Relaxed surfaces of ScS (P-6m2)

Miller indices refer to the conventional cell with roughly a = 3.6 Å, c = 9.4 Å. A slab's termination, or an adsorbate's site, needn't be the most stable one. Unless it was free, the lattice is the bulk crystal's, which may come from another functional.

A (10-10) slab (15 S and 15 Sc atoms), relaxed in r2SCAN with the first 12 atoms held:
30
Lattice="3.6191 0 0 0 9.4414 0 0 0 30.571" pbc="T T F"
Sc 1.81 3.105 12.674
Sc 1.81 6.336 12.674
Sc 0 0 13.718
S 0 4.721 13.718
S 1.81 1.604 14.763
S 1.81 7.837 14.763
Sc 0 3.105 15.808
Sc 0 6.336 15.808
Sc 1.81 0 16.853
S 1.81 4.721 16.853
S 0 1.604 17.897
S 0 7.837 17.897
Sc 0 0 7.894
S 1.81 1.74 8.354
S 1.81 7.701 8.354
Sc 0 3.022 9.638
Sc 0 6.42 9.638
Sc 1.81 0 10.536
S 1.81 4.721 10.559
S 0 1.595 11.655
S 0 7.847 11.655
Sc 1.81 3.079 18.923
Sc 1.81 6.363 18.923
S 0 4.721 19.883
Sc 0 0 20.009
S 1.81 1.612 21.099
S 1.81 7.829 21.099
Sc 0 3.224 21.913
Sc 0 6.217 21.913
S 1.81 4.721 23.031

A (10-10) slab (15 S and 15 Sc atoms), relaxed in r2SCAN with the first 10 atoms held:
30
Lattice="3.6191 0 0 0 9.4414 0 0 0 29.5262" pbc="T T F"
Sc 0 0 12.674
S 0 4.721 12.674
S 1.81 1.604 13.718
S 1.81 7.837 13.718
Sc 0 3.105 14.763
Sc 0 6.336 14.763
Sc 1.81 0 15.808
S 1.81 4.721 15.808
S 0 1.604 16.853
S 0 7.837 16.853
S 1.81 1.72 7.459
S 1.81 7.721 7.459
Sc 0 2.963 8.532
Sc 0 6.479 8.532
Sc 1.81 0 9.37
S 1.81 4.721 9.512
S 0 1.576 10.581
S 0 7.865 10.581
Sc 1.81 3.111 11.616
Sc 1.81 6.33 11.616
Sc 1.81 3.08 17.925
Sc 1.81 6.362 17.925
Sc 0 0 18.939
S 0 4.721 18.97
S 1.81 1.645 20.002
S 1.81 7.796 20.002
Sc 0 3.137 21.101
Sc 0 6.304 21.101
Sc 1.81 0 21.865
S 1.81 4.721 22.075

A (10-11) slab (15 S and 15 Sc atoms), relaxed in r2SCAN with the first 14 atoms held:
30
Lattice="3.6191 0 0 1.8095 9.9481 0 0 0 29.7632" pbc="T T F"
Sc 1.81 1.301 11.889
Sc 1.81 7.973 11.902
S 3.619 6.122 12.388
Sc 1.81 4.368 12.907
S 3.619 2.505 13.39
S 3.619 9.167 13.399
Sc 3.619 0.314 14.864
Sc 3.619 6.986 14.877
S 1.81 5.134 15.363
Sc 3.619 3.38 15.882
S 1.81 1.518 16.364
S 1.81 8.179 16.374
Sc 3.619 9.275 17.838
Sc 1.81 5.998 17.851
S 1.81 1.012 7.546
Sc 3.619 2.039 8.906
Sc 3.619 9.006 9.142
S 1.81 7.077 9.194
Sc 3.619 5.438 10.02
S 1.81 3.512 10.335
S 3.619 0.168 10.522
S 3.619 4.165 18.271
Sc 1.81 2.472 18.895
S 3.619 0.561 19.289
S 3.619 7.216 19.437
Sc 3.619 4.933 20.644
Sc 1.81 8.412 20.865
S 1.81 3.327 21.44
Sc 3.619 1.514 21.634
S 3.619 9.656 22.238

A (20-21) slab (21 S and 21 Sc atoms), relaxed in r2SCAN with the first 18 atoms held:
42
Lattice="3.6191 0 0 1.8095 19.1412 0 0 0 26.7472" pbc="T T F"
S 3.619 7.047 11.562
S 1.81 13.458 11.568
Sc 1.81 2.208 11.818
S 3.619 10.212 12.088
Sc 1.81 5.395 12.347
Sc 1.81 18.115 12.34
S 3.619 3.631 13.113
S 3.619 16.361 13.108
Sc 1.81 11.522 13.364
S 1.81 0.385 13.634
Sc 3.619 8.288 13.886
Sc 1.81 14.709 13.893
S 1.81 6.534 14.654
S 3.619 12.945 14.659
Sc 3.619 1.695 14.91
S 1.81 9.699 15.18
Sc 3.619 4.882 15.439
Sc 3.619 17.602 15.432
S 1.81 1.222 7.563
Sc 3.619 9.242 8.123
S 1.81 7.448 8.285
Sc 3.619 2.44 8.754
S 1.81 10.882 8.869
Sc 3.619 5.977 9.344
Sc 3.619 18.699 9.462
S 1.81 16.793 9.823
S 1.81 4.125 9.93
Sc 3.619 11.952 10.331
S 3.619 0.866 10.653
Sc 1.81 8.799 10.718
Sc 3.619 15.296 10.895
S 1.81 3.151 16.125
S 1.81 15.833 16.285
Sc 3.619 10.99 16.503
S 1.81 19.044 16.815
Sc 1.81 7.696 16.851
Sc 3.619 14.108 16.852
S 1.81 12.443 17.705
S 3.619 6.166 17.837
Sc 1.81 1.376 17.897
Sc 1.81 4.397 18.325
S 3.619 2.708 19.198

A (10-12) slab (15 S and 15 Sc atoms), relaxed in r2SCAN with the first 8 atoms held:
30
Lattice="3.6191 0 0 0 11.3328 0 0 0 27.045" pbc="T T F"
Sc 1.81 11.031 11.762
S 1.81 8.624 12.672
S 0 0.466 13.526
Sc 1.81 2.389 13.549
S 0 4.218 13.509
Sc 1.81 6.132 13.526
Sc 0 9.297 14.373
S 0 6.891 15.283
S 1.81 0.552 7.437
S 0 7.726 8.109
S 0 4.068 8.323
Sc 1.81 5.871 8.484
Sc 1.81 9.612 8.527
Sc 0 1.421 8.899
S 0 10.408 10.104
S 1.81 2.196 10.857
Sc 0 4.128 10.913
S 1.81 5.975 10.938
Sc 0 7.895 10.886
S 1.81 2.427 16.089
Sc 0 4.375 16.122
S 1.81 10.039 16.14
Sc 0 0.602 16.244
Sc 1.81 7.551 17.02
S 1.81 5.128 17.792
Sc 1.81 2.627 18.618
Sc 1.81 10.27 18.644
S 0 8.251 18.844
S 0 0.761 18.918
Sc 0 5.617 19.385
